Relaxed structures: Pm-3m YB6(110) on C2/c Pd5B2(11-1)

2 cells of YB6(110) on 1 of Pd5B2(11-1), with [1-1-1] along [1-10]; the film is strained by +4.8% and −3.0% in the plane and −0.5% along its normal. The learned potential PET-MAD placed the film on the substrate, for up to three pairs of terminations. DFT then relaxed up to 6 Å on each side of the interface, with the rest of the substrate held and the rest of the film rigid, and the same atoms of each slab alone.

The interface (64 B, 40 Pd and 8 Y atoms), relaxed in r2SCAN+rVV10:
112
Lattice="6.8725 0 0 2.4265 6.9812 0 0 0 38.4" pbc="T T F"
Pd 4.389 5.503 6.669
Pd 7.02 0.66 6.922
Pd 6.261 3.53 7.142
Pd 4.362 1.505 7.288
B 3.628 3.575 7.296
B 2.493 0.447 7.516
Pd 1.926 2.478 7.769
Pd 2.009 5.161 8.073
B 5.803 0.284 8.523
Pd 6.39 6.067 8.58
B 7.289 3.977 8.849
Pd 4.392 4.085 9.11
Pd 3.874 6.939 9.232
Pd 6.46 2.059 9.516
Pd 3.762 1.417 10.086
Pd 1.916 3.529 10.39
Pd 8.271 6.487 10.607
B 5.371 6.471 10.682
B 4.366 3.232 11.044
Pd 6.333 4.456 10.958
Pd 3.798 5.303 11.532
Pd 1.374 1.104 11.701
Pd 5.749 1.987 12.242
B 7.713 3.145 12.191
B 9.098 6.913 12.536
Pd 6.215 6.923 12.559
Pd 3.245 2.861 12.772
Pd 8.291 4.976 13.095
Pd 5.566 4.347 13.694
Pd 3.739 6.462 14.017
Pd 7.643 2.401 14.23
B 4.759 2.41 14.253
Pd 5.682 0.355 14.547
B 6.144 6.178 14.598
Pd 3.176 1.23 15.067
Pd 3.167 4.038 15.25
B 2.645 6.084 15.81
Pd 7.573 4.914 15.861
B 1.577 2.876 16.098
Pd 5.615 2.883 16.143
Pd 5.049 5.718 16.356
Pd 0.775 0.928 16.767
Pd 4.929 0.282 17.269
Pd 3.141 2.457 17.484
Pd 2.581 5.337 17.875
B 6.562 5.368 17.922
B 5.756 2.063 18.101
Pd 7.515 3.315 18.175
Pd 5.056 4.088 18.758
Pd 4.902 6.753 18.87
B 2.062 1.775 19.097
Pd 7.069 1.001 19.732
Pd 4.442 1.582 19.717
B 3.175 5.773 19.851
Pd 7.447 5.826 19.878
Pd 2.578 3.537 20.096
B 9.101 6.446 21.377
B 3.125 5.111 21.528
B 4.333 2.897 21.612
Y 2.501 0.357 21.725
Y 6.901 3.675 21.655
B 5.071 1.485 21.758
B 6.623 0.976 22.147
B 7.588 6.815 22.087
B 2.897 3.562 22.273
B 4.446 4.42 22.276
B 0.646 1.636 23.412
B 2.045 2.737 23.43
B 6.787 6.122 23.402
B 5.313 5.137 23.467
Y 2.56 5.693 24.091
B 2.095 1.158 24.293
Y 4.753 2.389 24.31
B 7.503 3.164 24.34
B 6.716 4.614 24.338
B 5.367 6.698 24.297
B 0.664 1.64 25.166
B 2.065 2.675 25.17
B 5.333 5.192 25.202
B 6.767 6.166 25.159
B 6.638 0.922 26.315
B 2.973 3.432 26.307
B 4.405 4.44 26.316
B 7.643 6.916 26.308
B 5.216 1.462 27.18
B 4.395 2.898 27.179
B 2.993 4.952 27.18
B 9.045 6.388 27.179
Y 2.488 0.457 27.373
Y 7.138 3.948 27.373
B 6.624 0.94 28.044
B 2.988 3.424 28.047
B 4.401 4.43 28.044
B 7.638 6.915 28.047
B 0.664 1.691 29.166
B 2.077 2.673 29.17
B 5.314 5.182 29.166
B 6.726 6.164 29.17
B 2.062 1.151 30.037
B 7.551 3.21 30.041
B 6.711 4.642 30.037
B 5.329 6.701 30.041
Y 4.807 2.182 30.226
Y 2.584 5.672 30.226
B 0.67 1.704 30.953
B 2.07 2.655 30.953
B 5.319 5.195 30.953
B 6.719 6.145 30.953
B 6.498 0.881 31.812
B 3.112 3.479 31.815
B 4.275 4.372 31.812
B 7.761 6.969 31.815

The slab of C2/c Pd5B2(11-1) alone (16 B and 40 Pd atoms), relaxed in r2SCAN+rVV10:
56
Lattice="6.8725 0 0 2.4265 6.9812 0 0 0 26.88" pbc="T T F"
Pd 4.389 5.503 6.726
Pd 7.02 0.66 6.979
Pd 6.261 3.53 7.2
Pd 4.362 1.505 7.345
B 3.628 3.575 7.353
B 2.493 0.447 7.574
Pd 1.926 2.478 7.827
Pd 2.009 5.161 8.131
B 5.803 0.284 8.581
Pd 6.39 6.067 8.637
B 7.289 3.977 8.907
Pd 4.392 4.085 9.167
Pd 3.874 6.939 9.289
Pd 6.46 2.059 9.573
Pd 3.762 1.417 10.144
Pd 1.916 3.529 10.448
B 5.371 6.471 10.74
Pd 8.271 6.487 10.665
Pd 6.333 4.456 11.015
B 4.366 3.232 11.101
Pd 3.798 5.303 11.59
Pd 1.374 1.104 11.758
B 7.713 3.145 12.249
Pd 5.749 1.987 12.299
Pd 6.215 6.923 12.616
B 9.098 6.913 12.593
Pd 3.245 2.861 12.829
Pd 8.291 4.976 13.153
Pd 5.566 4.347 13.751
Pd 3.739 6.462 14.075
B 4.759 2.41 14.31
Pd 7.643 2.401 14.288
Pd 5.682 0.355 14.605
B 6.144 6.178 14.655
Pd 3.185 1.227 15.131
Pd 3.179 4.003 15.309
B 2.62 6.064 15.807
Pd 7.536 4.893 15.879
Pd 5.571 2.843 16.234
B 1.558 2.869 16.187
Pd 5.059 5.771 16.454
Pd 0.757 0.909 16.749
Pd 4.905 0.286 17.36
Pd 3.054 2.371 17.609
Pd 2.609 5.235 17.744
B 6.494 5.373 18.033
Pd 7.441 3.322 18.217
B 5.511 2.114 18.317
Pd 4.939 4.112 18.778
Pd 4.808 6.817 19.062
B 1.997 1.923 19.358
Pd 6.919 1.03 19.603
B 2.914 5.965 19.611
Pd 7.561 5.832 19.746
Pd 4.236 1.624 19.912
Pd 2.556 3.833 20.159

The strained slab of Pm-3m YB6(110) alone (48 B and 8 Y atoms), relaxed in r2SCAN+rVV10:
56
Lattice="6.8725 0 0 2.4265 6.9812 0 0 0 24" pbc="T T F"
B 5.213 1.493 6.93
B 4.494 2.851 6.916
B 2.998 4.99 6.935
B 2.258 6.335 6.926
Y 2.515 0.42 7.103
Y 7.207 3.939 7.1
B 6.717 0.936 7.397
B 2.99 3.405 7.389
B 4.503 4.43 7.391
B 7.63 6.892 7.392
B 0.682 1.65 8.68
B 2.15 2.704 8.681
B 5.331 5.138 8.682
B 6.793 6.195 8.686
B 2.112 1.156 9.584
Y 4.863 2.24 9.572
B 7.591 3.202 9.577
B 6.764 4.648 9.587
Y 2.62 5.71 9.579
B 5.36 6.689 9.58
B 0.7 1.678 10.432
B 2.127 2.688 10.432
B 5.348 5.165 10.434
B 6.771 6.181 10.435
B 6.667 0.949 11.575
B 3.014 3.437 11.575
B 4.445 4.437 11.576
B 7.663 6.928 11.575
B 5.251 1.475 12.444
B 4.43 2.911 12.443
B 3.028 4.966 12.444
B 9.08 6.402 12.443
Y 2.523 0.471 12.637
Y 7.172 3.962 12.637
B 6.658 0.953 13.308
B 3.023 3.438 13.311
B 4.435 4.444 13.308
B 7.673 6.928 13.311
B 0.699 1.705 14.43
B 2.112 2.687 14.434
B 5.349 5.195 14.43
B 6.761 6.177 14.434
B 2.096 1.165 15.301
B 7.586 3.224 15.305
B 6.746 4.656 15.301
B 5.363 6.715 15.305
Y 4.841 2.195 15.49
Y 2.618 5.686 15.49
B 0.705 1.718 16.217
B 2.104 2.668 16.217
B 5.354 5.209 16.217
B 6.754 6.159 16.217
B 5.369 0.002 17.079
B 6.533 0.895 17.076
B 3.146 3.492 17.079
B 4.31 4.386 17.076

The interface (64 B, 40 Pd and 8 Y atoms), relaxed in r2SCAN+rVV10:
112
Lattice="6.8725 0 0 2.4265 6.9812 0 0 0 38.4" pbc="T T F"
Pd 4.389 5.503 6.737
Pd 7.02 0.66 6.99
Pd 6.261 3.53 7.21
Pd 4.362 1.505 7.356
B 3.628 3.575 7.363
B 2.493 0.447 7.584
Pd 1.926 2.478 7.837
Pd 2.009 5.161 8.141
B 5.803 0.284 8.591
Pd 6.39 6.067 8.648
B 7.289 3.977 8.917
Pd 4.392 4.085 9.178
Pd 3.874 6.939 9.3
Pd 6.46 2.059 9.584
Pd 3.762 1.417 10.154
Pd 1.916 3.529 10.458
Pd 8.271 6.487 10.675
B 5.371 6.471 10.75
Pd 6.333 4.456 11.025
B 4.366 3.232 11.112
Pd 3.798 5.303 11.6
Pd 1.374 1.104 11.769
Pd 5.749 1.987 12.309
B 7.713 3.145 12.259
Pd 6.215 6.923 12.626
B 9.098 6.913 12.604
Pd 3.245 2.861 12.839
Pd 8.291 4.976 13.163
Pd 5.566 4.347 13.761
Pd 3.739 6.462 14.085
B 4.759 2.41 14.321
Pd 7.643 2.401 14.298
Pd 5.682 0.355 14.615
B 6.144 6.178 14.665
Pd 3.182 1.237 15.149
Pd 3.164 4.001 15.332
B 2.614 6.053 15.835
Pd 7.533 4.848 15.895
B 1.623 2.812 16.22
Pd 5.563 2.871 16.254
Pd 5.028 5.728 16.424
Pd 0.733 0.915 16.792
Pd 4.906 0.239 17.269
Pd 3.086 2.388 17.676
Pd 2.588 5.255 17.817
B 6.509 5.221 17.882
B 5.876 1.898 18.162
Pd 7.504 3.264 18.294
Pd 4.972 4.129 18.852
Pd 4.999 6.853 18.904
Pd 7.102 0.86 19.643
B 2.167 1.881 19.602
B 3.421 5.786 19.677
Pd 7.415 5.84 19.695
Pd 4.559 1.551 19.814
Pd 2.59 3.906 20.35
B 2.375 6.051 21.154
B 2.895 1.885 21.279
B 4.228 2.874 21.402
B 7.989 4.992 21.475
B 2.112 0.989 22.441
B 5.332 3.495 22.442
B 3.15 6.923 22.401
B 6.849 4.388 22.494
Y 4.886 0.452 22.59
B 0.662 1.429 23.309
B 6.69 2.86 23.324
B 5.442 5.01 23.311
B 4.582 6.434 23.268
Y 2.585 3.725 23.415
B 2.088 0.949 24.206
B 5.321 3.477 24.214
B 6.779 4.374 24.245
B 3.153 6.87 24.18
B 4.429 2.69 25.349
B 2.246 6.127 25.337
B 3.014 1.679 25.351
B 7.701 5.129 25.364
B 4.44 1.137 26.203
B 3.033 3.187 26.248
Y 4.965 5.755 26.242
B 7.707 6.68 26.192
Y 7.126 2.207 26.253
B 2.231 4.626 26.256
B 3.039 1.666 27.093
B 4.458 2.672 27.095
B 7.689 5.157 27.093
B 2.235 6.162 27.095
B 2.116 0.971 28.233
B 5.329 3.458 28.22
B 6.765 4.461 28.233
B 3.106 6.949 28.22
B 0.675 1.505 29.039
B 5.324 4.995 29.039
Y 4.814 0.16 29.062
B 6.729 2.946 29.073
Y 2.591 3.651 29.062
B 4.506 6.436 29.073
B 2.101 0.999 29.991
B 5.299 3.473 29.965
B 6.75 4.489 29.991
B 3.076 6.963 29.965
B 2.915 1.787 31.216
B 4.414 2.796 31.216
B 7.565 5.278 31.216
B 2.191 6.286 31.216
Y 7.039 2.128 31.499
Y 4.816 5.618 31.499
B 4.418 1.218 31.704
B 2.902 3.35 31.728
B 2.195 4.708 31.704
B 7.552 6.84 31.728

The strained slab of Pm-3m YB6(110) alone (48 B and 8 Y atoms), relaxed in r2SCAN+rVV10:
56
Lattice="6.8725 0 0 2.4265 6.9812 0 0 0 24" pbc="T T F"
B 3.158 1.721 6.889
B 4.346 2.613 6.891
B 7.809 5.211 6.887
B 2.123 6.105 6.889
B 2.119 0.928 7.782
B 5.36 3.441 7.782
B 6.77 4.418 7.781
B 3.136 6.932 7.782
Y 4.854 0.392 8.48
Y 2.634 3.888 8.479
B 0.718 1.476 8.686
B 6.754 2.904 8.69
B 5.368 4.966 8.686
B 4.53 6.393 8.69
B 2.124 0.944 9.548
B 5.342 3.441 9.547
B 6.773 4.436 9.548
B 3.119 6.931 9.546
B 3.016 1.704 10.692
B 4.433 2.704 10.694
B 7.666 5.194 10.692
B 2.21 6.194 10.694
B 4.424 1.179 11.576
Y 7.137 2.316 11.552
B 3.025 3.232 11.559
B 2.201 4.67 11.576
Y 4.914 5.807 11.553
B 7.675 6.722 11.559
B 3.015 1.709 12.434
B 4.433 2.715 12.435
B 7.664 5.2 12.434
B 2.21 6.206 12.435
B 0.655 0.011 13.561
B 2.091 1.014 13.573
B 5.304 3.502 13.561
B 6.74 4.505 13.573
Y 4.789 0.204 14.403
B 0.65 1.548 14.38
B 6.704 2.989 14.413
Y 2.566 3.694 14.403
B 5.299 5.039 14.38
B 4.481 6.48 14.413
B 0.625 0.026 15.306
B 2.076 1.042 15.332
B 5.274 3.516 15.306
B 6.725 4.533 15.332
B 2.89 1.831 16.556
B 4.39 2.839 16.556
B 7.54 5.322 16.556
B 9.039 6.33 16.556
Y 7.014 2.171 16.839
Y 4.791 5.662 16.839
B 4.393 1.261 17.044
B 2.17 4.752 17.044
B 2.877 3.393 17.068
B 7.527 6.884 17.068
